Relaxed point defects in Ga2InAlO6 (Cm)

Each is one defect in a periodic cell, named by the atoms that it adds and removes. Nearby atoms may have rearranged, and its site needn't be the most stable one. Unless it was free, the lattice is the bulk crystal's, which may come from another functional.

In in place of one Ga atom (Al8Ga15In9O48, charge -2), loosely relaxed in r2SCAN:
80
Lattice="7.5589 1.545 -5.7699 -6.2038 7.725 0.0092 4.8487 7.725 5.7514" pbc="T T T"
O 3.171 6.185 -5.119
Ga 6.233 1.552 -4.564
Ga 6.201 4.633 -4.562
O 7.195 3.1 -4.286
O 1.012 7.729 -4.296
Al 2.883 4.668 -3.961
Al 2.882 7.73 -4.037
Al 2.868 10.785 -3.983
O 4.735 7.723 -3.472
O 4.759 1.557 -3.407
O 4.78 4.661 -3.364
O 2.659 9.342 -2.751
O 2.668 6.104 -2.742
O 2.727 3.1 -2.598
O 2.679 12.341 -2.629
In 4.715 12.32 -1.859
In 4.784 3.112 -1.839
In 4.668 6.271 -1.794
In -1.501 7.74 -1.837
In 4.662 9.167 -1.809
O 0.502 7.711 -1.458
O 0.639 4.707 -1.402
O 6.782 6.095 -1.444
O 6.776 9.308 -1.442
O 0.622 10.71 -1.386
O 6.756 12.37 -1.416
Ga 1.568 3.136 -1.122
Ga 1.677 6.299 -1.094
Ga 7.66 7.701 -1.131
Ga 1.675 9.123 -1.095
Ga 7.749 10.833 -1.111
Ga 1.548 12.28 -1.122
O 3.096 7.723 -0.795
O 4.203 4.648 -0.5
O -1.981 6.172 -0.518
O -1.984 9.296 -0.494
O 10.441 9.276 -0.522
O 4.18 10.781 -0.512
O 4.233 13.886 -0.523
O -4.404 7.728 0.641
O 1.788 3.074 0.71
O 7.962 7.726 0.694
O 8.036 10.853 0.706
O 1.813 12.333 0.705
O 1.698 6.13 0.775
In 4.816 7.724 0.784
O 1.697 9.298 0.776
Ga 4.855 4.618 1.218
Ga -1.323 6.168 1.186
Ga -1.334 9.257 1.217
Ga 4.872 10.838 1.192
Ga 4.876 13.914 1.188
O -0.377 4.616 1.516
O -0.368 7.712 1.525
O -0.38 10.808 1.544
O 5.855 12.374 1.459
O 5.888 6.078 1.574
O 5.893 9.375 1.56
Al 1.479 4.608 1.811
Al 1.497 7.716 1.808
Al 7.718 9.302 1.79
Al 1.496 10.815 1.813
Al 1.514 13.881 1.778
O 3.4 13.908 2.344
O 3.378 4.613 2.373
O 3.344 7.716 2.364
O -2.79 9.233 2.388
O 3.414 10.832 2.367
O 1.331 15.458 3.134
O 1.285 6.155 3.186
O 1.322 9.307 3.182
O 1.365 12.346 3.151
In 3.337 6.177 3.893
In 3.381 9.264 3.881
In 3.439 12.371 3.912
O 5.42 9.315 4.343
O -0.812 13.913 4.338
Ga 0.182 12.374 4.595
Ga 0.159 15.469 4.584
O 2.9 10.82 5.231
